Relaxed surfaces of Th3Ca4Sn2As8 (R-3m)

Miller indices refer to the conventional cell with roughly a = 4.2 Å, c = 88.0 Å. A slab's termination, or an adsorbate's site, needn't be the most stable one. Unless it was free, the lattice is the bulk crystal's, which may come from another functional.

A (0 1 -1 17) slab (32 As, 16 Ca, 8 Sn and 12 Th atoms), relaxed in r2SCAN+rVV10:
68
Lattice="4.2401 0 0 2.1201 35.9218 0 0 0 24.8976" pbc="T T F"
As 4.24 8.198 7.846
As 4.24 4.116 7.941
As 4.24 12.546 7.923
As 4.24 16.623 7.91
As 2.12 35.69 7.873
Ca 2.12 1.901 8.004
Th 2.12 6.204 8.011
Ca 2.12 10.322 7.983
Th 2.12 14.615 8.019
As 2.12 27.321 8.007
As 2.12 31.613 7.965
Th 4.24 33.698 8.034
Ca 2.12 18.681 8.127
As 4.24 20.851 8.125
Sn 2.12 22.632 8.138
Sn 4.24 25.577 8.053
Ca 4.24 29.407 8.053
Sn 4.24 20.65 10.843
Th 4.24 3.994 10.912
As 2.12 6.091 10.899
Ca 4.24 8.231 10.914
Th 4.24 12.417 10.906
As 2.12 14.529 10.898
As 4.24 25.065 10.888
Th 2.12 31.48 10.929
As 4.24 33.572 10.925
Ca 2.12 35.724 10.938
As 2.12 1.936 11.011
As 2.12 10.369 10.985
Ca 4.24 16.651 10.956
Ca 2.12 27.269 10.953
As 4.24 29.415 11.043
As 2.12 18.854 11.122
Sn 2.12 23.33 11.088
Sn 2.12 18.495 13.81
As 2.12 22.971 13.776
As 4.24 3.967 13.887
As 4.24 12.41 13.855
Ca 2.12 14.556 13.944
Ca 4.24 25.174 13.942
As 2.12 31.456 13.913
Th 2.12 1.909 13.986
Ca 2.12 6.1 13.96
As 4.24 8.253 13.973
Th 2.12 10.345 13.968
As 4.24 16.76 14.009
As 2.12 27.295 14
Th 4.24 29.408 13.992
Ca 4.24 33.593 13.984
As 2.12 35.734 13.999
Sn 4.24 21.175 14.054
Ca 4.24 12.418 16.845
Sn 4.24 16.248 16.845
Sn 2.12 19.193 16.759
As 4.24 20.974 16.773
Ca 2.12 23.144 16.771
Ca 4.24 4.002 16.893
Th 4.24 8.127 16.864
As 2.12 10.212 16.933
As 2.12 14.504 16.891
Th 2.12 27.209 16.878
Ca 2.12 31.503 16.914
Th 2.12 35.621 16.887
As 2.12 1.787 16.957
As 2.12 6.134 17.024
As 4.24 25.202 16.988
As 4.24 29.279 16.975
As 4.24 33.627 17.052

A (0001) slab (8 As, 4 Ca, 2 Sn and 3 Th atoms), relaxed in r2SCAN+rVV10:
17
Lattice="4.2401 0 0 -2.1201 3.6721 0 0 0 42.6646" pbc="T T F"
Sn 0 0 7.764
As 2.12 1.224 9.172
Ca 0 2.448 10.959
As 0 0 12.731
Th 2.12 1.224 14.411
As 0 2.448 16.091
Ca 0 0 17.872
As 2.12 1.224 19.653
Th 0 2.448 21.332
As 0 0 23.012
Ca 2.12 1.224 24.792
As 0 2.448 26.574
Th 0 0 28.254
As 2.12 1.224 29.933
Ca 0 2.448 31.705
As 0 0 33.493
Sn 2.12 1.224 34.9

A (0 1 -1 11) slab (32 As, 16 Ca, 8 Sn and 12 Th atoms), relaxed in r2SCAN+rVV10:
68
Lattice="4.2401 0 0 2.1201 32.2285 0 0 0 32.1236" pbc="T T F"
Sn 4.24 0.213 7.23
As 4.24 31.318 8.476
Ca 2.12 29.174 8.91
As 4.24 27.134 9.068
Th 2.12 25.197 9.57
As 4.24 23.15 9.87
Ca 2.12 20.996 10.342
As 4.24 18.884 10.59
Th 2.12 16.958 11.11
Sn 4.24 31.703 11.344
As 4.24 14.89 11.422
As 2.12 29.955 11.779
Ca 2.12 12.723 11.888
As 4.24 10.595 12.143
Ca 4.24 27.784 12.056
As 2.12 25.673 12.41
Th 2.12 8.665 12.661
Th 4.24 23.612 12.82
As 4.24 6.591 12.974
As 2.12 21.608 13.281
Ca 2.12 4.438 13.475
Ca 4.24 19.495 13.599
As 4.24 2.341 13.793
As 2.12 17.384 13.97
Sn 2.12 0.682 14.32
Th 4.24 15.324 14.362
Sn 2.12 30.188 14.535
As 2.12 13.317 14.833
As 4.24 28.442 15.003
Ca 4.24 11.201 15.149
Ca 2.12 26.301 15.393
As 2.12 9.081 15.522
As 4.24 24.161 15.724
Th 4.24 7.02 15.914
Th 2.12 22.153 16.209
As 2.12 5.012 16.4
As 4.24 20.092 16.601
Ca 4.24 2.871 16.73
Ca 2.12 17.971 16.975
As 2.12 0.731 17.121
As 4.24 15.856 17.29
Sn 2.12 31.213 17.589
Th 2.12 13.849 17.762
Sn 4.24 28.491 17.804
As 4.24 11.789 18.154
As 2.12 26.832 18.33
Ca 2.12 9.678 18.524
Ca 4.24 24.735 18.649
As 4.24 7.564 18.843
As 2.12 22.581 19.15
Th 2.12 5.56 19.304
Th 4.24 20.507 19.463
As 4.24 3.5 19.714
As 2.12 18.578 19.981
Ca 2.12 1.388 20.067
Ca 4.24 16.449 20.235
As 2.12 31.446 20.344
As 2.12 14.283 20.701
Sn 4.24 29.698 20.78
Th 4.24 12.215 21.013
As 2.12 10.289 21.533
Ca 4.24 8.177 21.781
As 2.12 6.023 22.253
Th 4.24 3.976 22.554
As 2.12 2.038 23.055
Ca 0 -0.001 23.214
As 4.24 30.083 23.648
Sn 2.12 28.96 24.894

A (01-18) slab (24 As, 12 Ca, 6 Sn and 9 Th atoms), relaxed in r2SCAN+rVV10:
51
Lattice="4.2401 0 0 0 30.8752 0 0 0 25.9089" pbc="T T F"
As 0 16.449 7.976
Sn 2.12 5.441 8.359
Th 2.12 14.704 8.503
Ca 0 25.227 8.474
As 2.12 23.41 8.672
As 0 3.722 8.814
As 0 12.6 9.16
Ca 2.12 1.7 9.442
Th 0 21.484 9.527
Ca 2.12 10.603 9.771
As 0 30.508 9.769
As 2.12 19.626 10.105
As 0 8.538 10.283
Th 2.12 28.701 10.544
Ca 0 17.497 10.643
As 0 26.613 10.946
Sn 2.12 6.974 10.95
As 2.12 15.437 11.409
Sn 0 4.306 11.478
Ca 2.12 24.463 11.671
Th 0 13.467 11.908
As 2.12 2.662 12.245
As 0 22.384 12.26
As 2.12 11.453 12.63
Ca 0 0.56 12.757
Th 2.12 20.394 12.954
Ca 0 9.352 13.152
As 2.12 29.334 13.279
As 0 18.403 13.649
As 2.12 7.25 13.664
Th 0 27.32 14.001
Ca 2.12 16.324 14.238
Sn 0 5.606 14.431
As 2.12 25.35 14.5
Sn 2.12 2.938 14.959
As 0 14.174 14.963
Ca 0 23.291 15.266
Th 2.12 12.086 15.365
As 0 1.374 15.625
As 2.12 21.161 15.804
As 0 10.28 16.14
Ca 2.12 30.184 16.138
Th 0 19.303 16.382
Ca 2.12 8.212 16.467
As 0 28.187 16.749
As 0 6.19 17.094
As 2.12 17.377 17.237
Ca 0 15.56 17.435
Th 2.12 26.084 17.406
Sn 2.12 4.471 17.549
As 0 24.338 17.933
